Relaxed structures from a DFT study of Pd on Si's site in Si (Fd-3m)

They can include metastable forms and reference structures, such as a clean host or a free molecule. Learned potentials proposed many of the starting structures, and made any amorphous part.

A periodic cell (PdSi255, charge +1, net moment 1 μB), relaxed in r2SCAN:
256
Lattice="-10.8885 10.8885 10.8885 10.8885 -10.8885 10.8885 10.8885 10.8885 -10.8885" pbc="T T T"
Si 9.517 12.233 -6.805
Si 6.804 14.97 -6.806
Si 8.145 8.141 -5.465
Si 10.893 5.442 -5.442
Si 16.333 5.44 -5.439
Si 10.886 10.882 -5.449
Si 8.16 13.601 -5.45
Si 9.527 4.086 -4.083
Si 14.97 4.076 -4.076
Si 6.799 6.804 -4.072
Si 12.251 6.804 -4.082
Si 4.071 9.527 -4.063
Si 9.513 9.529 -4.097
Si 6.805 12.234 -4.093
Si 4.085 14.97 -4.085
Si 5.447 2.728 -2.724
Si 10.889 2.72 -2.72
Si 2.717 5.446 -2.713
Si 8.168 5.442 -2.717
Si 13.612 5.44 -2.718
Si 5.44 8.167 -2.712
Si 10.879 8.161 -2.731
Si 2.714 10.895 -2.709
Si 8.161 10.882 -2.724
Si 5.439 13.6 -2.729
Si 2.725 16.333 -2.724
Si 4.082 1.365 -1.363
Si 9.529 1.36 -1.36
Si 1.358 4.081 -1.355
Si 6.806 4.083 -1.358
Si 12.251 4.077 -1.358
Si 17.691 4.082 -1.359
Si 4.08 6.805 -1.353
Si 9.528 6.804 -1.358
Si 1.355 9.528 -1.352
Si 6.804 9.525 -1.355
Si 12.243 9.53 -1.367
Si 4.083 12.25 -1.355
Si 9.526 12.248 -1.363
Si 1.367 14.969 -1.364
Si 6.806 14.965 -1.367
Si 0.012 0.006 -0.007
Si 5.445 0.002 -0.002
Si 10.89 -0.007 0.005
Si 2.724 2.724 0.002
Si 8.168 2.719 0.002
Si 13.616 2.712 0.006
Si -0.003 5.445 0.004
Si 5.445 5.444 0.004
Si 10.892 5.44 0.002
Si 16.331 5.444 0.001
Si 2.719 8.167 0.005
Si 8.169 8.166 0.003
Si 13.606 8.166 -0.004
Si -0.005 10.892 0.006
Si 5.444 10.888 0.004
Si 2.723 13.612 0.003
Si 8.164 13.607 -0.002
Si 0.009 16.334 -0.004
Si 5.443 16.329 -0.005
Si -1.342 20.415 1.35
Si 4.084 -1.361 1.36
Si 9.521 -1.363 1.362
Si 15.004 -1.387 1.395
Si 12.259 1.345 1.361
Si 1.366 1.361 1.361
Si 6.804 1.361 1.361
Si 17.696 1.365 1.359
Si -1.363 4.082 1.363
Si 4.083 4.084 1.363
Si 9.533 4.076 1.36
Si 14.972 4.082 1.362
Si 1.357 6.805 1.365
Si 6.808 6.803 1.362
Si 12.25 6.805 1.361
Si -1.365 9.529 1.365
Si 4.081 9.528 1.363
Si 9.53 9.53 1.362
Si 6.805 12.25 1.362
Si 1.358 12.253 1.361
Si 4.084 14.972 1.362
Si 1.368 17.693 1.359
Si 5.444 -2.724 2.722
Si 10.878 -2.722 2.726
Si 2.725 0 2.722
Si 8.162 0 2.722
Si 13.623 -0.025 2.746
Si 19.041 -0.026 2.699
Si -0.008 2.712 2.718
Si 5.444 2.722 2.722
Si 10.895 2.712 2.727
Si 16.332 2.72 2.722
Si -2.724 5.444 2.724
Si 2.716 5.44 2.722
Si 8.171 5.44 2.723
Si 13.611 5.444 2.721
Si -0.003 8.167 2.724
Si 5.444 8.165 2.722
Si 10.891 8.167 2.721
Si -2.724 10.892 2.725
Si 2.719 10.89 2.724
Si 8.168 10.891 2.721
Si -0.002 13.616 2.726
Si 5.444 13.611 2.722
Si 2.725 16.332 2.724
Si 0.009 19.055 2.719
Si 4.083 -4.085 4.087
Si 9.519 -4.084 4.086
Si 1.366 -1.363 4.083
Si 6.803 -1.361 4.085
Si 12.229 -1.362 4.095
Si 17.66 -1.387 4.05
Si 4.084 1.361 4.084
Si 9.521 1.361 4.083
Si 14.969 1.365 4.086
Si 1.354 4.076 4.084
Si 6.804 4.084 4.082
Si 12.251 4.082 4.081
Si -1.363 6.805 4.084
Si 4.079 6.803 4.083
Si 9.53 6.805 4.08
Si -4.082 9.53 4.086
Si 1.357 9.53 4.083
Si 6.806 9.528 4.082
Si 4.082 12.25 4.082
Si -1.365 12.257 4.085
Si 1.363 14.971 4.085
Si -1.351 17.693 4.077
Si 14.889 -4.046 4.165
Si 10.879 -5.443 5.449
Si 16.33 -5.425 5.442
Si 2.724 -2.722 5.448
Si 8.161 -2.722 5.447
Si 5.442 0.002 5.447
Si 16.308 -0.025 5.431
Si 2.719 2.719 5.443
Si 8.163 2.724 5.443
Si 13.606 2.724 5.448
Si -5.444 5.444 5.443
Si -0.005 5.44 5.443
Si 5.442 5.444 5.441
Si 10.89 5.445 5.441
Si -2.719 8.166 5.449
Si 2.718 8.166 5.442
Si 8.169 8.167 5.44
Si -5.443 10.892 5.444
Si -0.002 10.891 5.446
Si 5.443 10.888 5.441
Si -2.727 13.624 5.44
Si 2.723 13.607 5.447
Si 13.548 -2.705 5.506
Si 10.875 0.006 5.452
Si 9.521 -6.808 6.808
Si 14.961 -6.799 6.807
Si 6.801 -4.083 6.809
Si 12.208 -4.093 6.846
Si 4.083 -1.359 6.809
Si 9.518 -1.361 6.811
Si 1.358 1.36 6.805
Si 6.805 1.365 6.808
Si 12.246 1.361 6.808
Si -1.364 4.077 6.803
Si 4.081 4.083 6.803
Si 9.53 4.081 6.799
Si -4.083 6.805 6.804
Si 1.359 6.804 6.803
Si 6.807 6.804 6.798
Si 12.265 6.803 6.79
Si -6.802 9.529 6.802
Si -1.355 9.53 6.812
Si 4.083 9.525 6.8
Si 9.533 9.528 6.797
Si 1.361 12.248 6.808
Si 6.805 12.25 6.8
Si -4.083 12.257 6.802
Si 10.913 8.172 8.141
Si 10.889 -8.164 8.165
Si 8.162 -5.444 8.169
Si 5.442 -2.721 8.169
Si 10.863 -2.716 8.192
Si 2.72 0.003 8.168
Si 8.16 0.003 8.171
Si -0.002 2.72 8.165
Si 5.44 2.728 8.168
Si 10.886 2.724 8.168
Si -2.724 5.44 8.162
Si 2.719 5.442 8.162
Si 8.17 5.446 8.157
Si -5.443 8.167 8.164
Si 0.008 8.161 8.175
Si 5.447 8.167 8.157
Si -8.161 10.892 8.163
Si -2.721 10.891 8.166
Si 2.727 10.882 8.169
Si 8.173 10.895 8.154
Si 5.448 13.6 8.174
Si 9.529 -9.527 9.525
Si 4.082 -4.083 9.529
Si 9.511 -4.086 9.544
Si 6.801 -1.359 9.531
Si 4.081 1.368 9.531
Si 9.527 1.362 9.528
Si 1.36 4.086 9.528
Si 6.815 4.089 9.526
Si -6.803 6.805 9.525
Si -1.364 6.804 9.526
Si 4.089 6.804 9.517
Si 9.567 6.796 9.487
Si -9.519 9.528 9.522
Si -4.084 9.53 9.524
Si 1.374 9.529 9.541
Si 6.816 9.527 9.508
Si 4.082 12.233 9.538
Si 8.228 8.183 10.827
Si 8.169 -8.165 10.885
Si 8.156 -2.719 10.898
Si 0 0.003 10.887
Si 5.441 0.004 10.89
Si 2.726 2.735 10.893
Si 8.165 2.724 10.89
Si -0.006 5.442 10.886
Si 5.446 5.463 10.891
Si 2.742 8.141 10.91
Si -8.162 8.167 10.886
Si -2.726 8.166 10.885
Si 5.467 10.863 10.903
Si 4.08 -1.358 12.248
Si 1.364 1.368 12.249
Si -1.365 4.083 12.249
Si 9.528 4.089 12.24
Si -4.085 6.803 12.246
Si 6.887 6.841 12.167
Si 6.8 -4.084 12.254
Si 6.804 1.364 12.251
Si 4.091 4.102 12.259
Si 1.35 6.804 12.256
Si 5.444 -2.72 13.611
Si 2.722 0.004 13.609
Si 0.001 2.728 13.607
Si 5.444 2.727 13.611
Si -2.726 5.444 13.609
Si 2.724 5.463 13.613
Si 8.164 5.463 13.608
Pd 5.444 8.045 13.611
Si 4.087 -4.084 14.968
Si 1.364 -1.359 14.968
Si -1.359 1.365 14.972
Si 4.084 1.364 14.971
Si -4.086 4.084 14.971
Si 1.359 4.089 14.982
Si 6.796 4.102 14.963
Si 2.731 -2.719 16.324
Si 0.003 0.003 16.327
Si -2.724 2.724 16.33
Si 2.723 2.725 16.332
Si 1.361 1.362 17.694

A periodic cell (PdSi255), relaxed in r2SCAN:
256
Lattice="-10.8885 10.8885 10.8885 10.8885 -10.8885 10.8885 10.8885 10.8885 -10.8885" pbc="T T T"
Si 10.869 8.166 -8.166
Si 9.493 6.82 -6.805
Si 12.237 9.522 -6.804
Si 9.474 12.197 -6.805
Si 6.724 9.447 -6.671
Si 5.454 5.435 -5.376
Si 10.867 5.454 -5.448
Si 8.174 8.155 -5.378
Si 13.603 8.168 -5.441
Si 5.433 10.896 -5.378
Si 10.874 10.878 -5.44
Si 8.155 13.596 -5.44
Si 5.445 16.326 -5.441
Si 9.523 4.087 -4.077
Si 12.239 6.806 -4.082
Si 4.083 14.962 -4.082
Si 4.08 4.069 -4.043
Si 6.816 6.793 -4.025
Si 4.07 9.539 -4.025
Si 9.54 9.529 -4.045
Si 6.806 12.262 -4.045
Si 5.447 2.71 -2.697
Si 10.889 2.721 -2.723
Si 2.719 5.441 -2.698
Si 8.178 5.432 -2.684
Si 13.607 5.443 -2.725
Si 5.444 8.166 -2.689
Si 10.9 8.163 -2.697
Si 2.709 10.9 -2.684
Si 8.168 10.891 -2.698
Si 5.44 13.622 -2.697
Si 9.534 1.357 -1.359
Si 12.253 4.076 -1.359
Si 17.692 4.074 -1.362
Si 14.971 6.803 -1.363
Si 4.08 17.694 -1.363
Si 4.079 1.35 -1.347
Si 1.355 4.078 -1.347
Si 6.808 4.071 -1.338
Si 4.08 6.803 -1.338
Si 9.539 6.802 -1.338
Si 1.349 9.531 -1.338
Si 6.807 9.53 -1.338
Si 4.079 12.261 -1.338
Si 2.713 2.712 0.01
Si 8.174 2.709 0.012
Si 13.62 2.708 -0.004
Si 19.044 2.701 0.005
Si -0.011 5.436 0.01
Si 5.443 5.437 0.015
Si 10.901 5.435 0.012
Si 16.331 5.437 -0.003
Si 2.714 8.166 0.015
Si 8.173 8.167 0.015
Si 5.444 10.896 0.015
Si 2.713 13.624 0.012
Si 2.715 19.053 -0.003
Si 1.345 1.348 1.364
Si 6.809 1.349 1.367
Si 12.302 1.308 1.361
Si 17.678 1.327 1.361
Si 4.077 4.073 1.368
Si 9.551 4.059 1.367
Si 14.976 4.071 1.36
Si 1.35 6.8 1.368
Si 6.812 6.798 1.369
Si 12.261 6.801 1.367
Si 4.075 9.534 1.369
Si 9.537 9.533 1.368
Si 1.336 12.273 1.366
Si 6.81 12.26 1.368
Si 4.078 14.983 1.367
Si 1.348 17.699 1.36
Si 5.444 -2.722 2.722
Si 10.906 -2.722 2.722
Pd 16.33 -2.724 2.722
Si 13.704 -0.094 2.701
Si 18.96 -0.094 2.744
Si 2.712 -0.01 2.721
Si 8.175 -0.01 2.724
Si -0.037 2.686 2.725
Si 5.444 2.711 2.722
Si 10.924 2.686 2.719
Si 16.332 2.703 2.722
Si 2.706 5.429 2.723
Si 8.181 5.429 2.722
Si 13.62 5.435 2.723
Si -0.011 8.166 2.722
Si 5.444 8.166 2.722
Si 10.898 8.166 2.722
Si 2.706 10.904 2.722
Si 8.181 10.904 2.723
Si -0.037 13.647 2.719
Si 5.444 13.621 2.722
Si 2.712 16.343 2.723
Si 4.078 -4.077 4.083
Si 9.539 -4.078 4.085
Si 6.809 -1.368 4.083
Si 12.283 -1.376 4.084
Si 4.078 1.349 4.078
Si 9.542 1.347 4.081
Si 14.986 1.327 4.083
Si 1.336 4.059 4.078
Si 6.81 4.073 4.077
Si 12.262 4.068 4.081
Si 17.688 4.071 4.084
Si -1.374 6.801 4.078
Si 4.075 6.798 4.076
Si 9.537 6.8 4.077
Si 1.35 9.533 4.077
Si 6.812 9.534 4.076
Si -1.375 12.265 4.081
Si 4.077 12.26 4.077
Si 1.345 14.985 4.081
Si 15.05 -4.004 4.221
Si 5.445 -5.435 5.438
Si 10.902 -5.434 5.449
Si 8.172 -2.723 5.448
Si 5.442 -0.009 5.438
Si 10.909 -0.01 5.44
Si 2.713 2.709 5.433
Si 8.174 2.712 5.435
Si 13.62 2.701 5.44
Si -0.014 5.435 5.433
Si 5.444 5.437 5.43
Si 10.898 5.436 5.435
Si -2.732 8.165 5.438
Si 2.714 8.167 5.43
Si 8.173 8.166 5.43
Si -5.446 10.895 5.448
Si -0.011 10.897 5.435
Si 5.443 10.896 5.43
Si -2.733 13.632 5.44
Si 2.713 13.621 5.435
Si 13.6 -2.712 5.512
Si 9.534 -6.801 6.803
Si 6.807 -4.083 6.807
Si 12.235 -4.085 6.845
Si 4.08 -1.361 6.807
Si 9.536 -1.362 6.806
Si 1.353 1.357 6.803
Si 6.808 1.35 6.792
Si 12.253 1.357 6.811
Si -1.366 4.075 6.803
Si 4.079 4.071 6.782
Si 9.532 4.078 6.792
Si -4.084 6.803 6.807
Si 1.349 6.801 6.782
Si 6.807 6.803 6.783
Si 12.26 6.802 6.791
Si -6.806 9.53 6.807
Si -1.373 9.531 6.791
Si 4.08 9.53 6.783
Si 9.539 9.531 6.782
Si -4.084 12.259 6.806
Si 1.355 12.255 6.792
Si 6.808 12.261 6.782
Si 4.079 14.983 6.791
Si 5.44 2.71 8.142
Si 2.71 5.432 8.129
Si 8.168 5.442 8.143
Si -0.013 8.163 8.142
Si 5.444 8.166 8.134
Si 10.9 8.169 8.141
Si 2.719 10.891 8.143
Si 8.178 10.9 8.129
Si 5.447 13.623 8.141
Si 10.889 -8.166 8.168
Si 8.167 -5.447 8.169
Si 5.444 -2.722 8.167
Si 10.875 -2.719 8.192
Si 2.72 0.003 8.169
Si 8.169 0.002 8.164
Si -0.002 2.721 8.168
Si 10.887 2.723 8.165
Si -2.72 5.443 8.169
Si 13.608 5.441 8.164
Si -5.445 8.166 8.167
Si -8.17 10.89 8.169
Si -2.721 10.892 8.164
Si 9.516 -4.087 9.542
Si 1.371 -1.358 9.542
Si 6.805 -1.359 9.526
Si -1.356 1.366 9.541
Si 4.083 1.371 9.527
Si 9.523 1.369 9.53
Si -4.081 4.094 9.541
Si 1.364 4.087 9.522
Si 6.807 4.07 9.489
Si 12.241 4.087 9.53
Si -1.352 6.806 9.527
Si 4.071 6.793 9.47
Si 9.54 6.803 9.488
Si -4.081 9.527 9.526
Si 1.347 9.529 9.489
Si 6.817 9.539 9.47
Si 12.24 9.527 9.527
Si 9.523 12.245 9.522
Si 4.081 12.263 9.488
Si 5.433 5.436 10.822
Si 2.713 8.156 10.822
Si 8.175 8.177 10.821
Si 5.454 10.898 10.821
Si 2.731 -2.723 10.895
Si 8.156 -2.721 10.895
Si 0.01 0.008 10.898
Si 5.445 0.007 10.886
Si 10.874 0.009 10.9
Si -2.714 2.732 10.898
Si 2.732 2.743 10.893
Si 8.155 2.736 10.884
Si -5.446 5.453 10.895
Si 0.021 5.454 10.893
Si 10.874 5.455 10.884
Si -2.716 8.168 10.886
Si -5.444 10.879 10.895
Si 0.013 10.878 10.884
Si 10.867 10.878 10.893
Si 6.726 6.886 12.114
Si 4.163 9.449 12.114
Si 6.799 1.373 12.249
Si 4.098 4.117 12.25
Si 9.474 4.136 12.25
Si 1.394 6.82 12.25
Si -1.349 9.522 12.249
Si 9.493 9.512 12.249
Si 9.513 -6.821 12.252
Si 6.798 -4.088 12.25
Si 4.089 -1.356 12.25
Si 9.515 -1.357 12.256
Si 1.374 1.377 12.252
Si -1.346 4.097 12.252
Si -4.079 6.812 12.25
Si -6.811 9.521 12.25
Si 8.156 -5.454 13.61
Si 5.443 -2.722 13.611
Si 2.731 0.009 13.61
Si 8.156 0.009 13.612
Si 5.444 2.741 13.611
Si 0.035 2.758 13.614
Si -2.714 5.454 13.61
Si 2.815 5.538 13.633
Si 8.072 5.538 13.589
Si 4.089 -4.088 14.971
Si 1.372 -1.357 14.966
Si 6.798 -1.356 14.971
Si -1.338 1.385 14.967
Si 4.088 1.373 14.973
Si -4.08 4.095 14.966
Si 1.413 4.136 14.972
Si 6.79 4.117 14.972
Si 2.731 -2.721 16.326
Si 0.013 0.009 16.322
Si -2.714 2.735 16.322
Si 2.732 2.736 16.338
Si 1.364 1.368 17.692
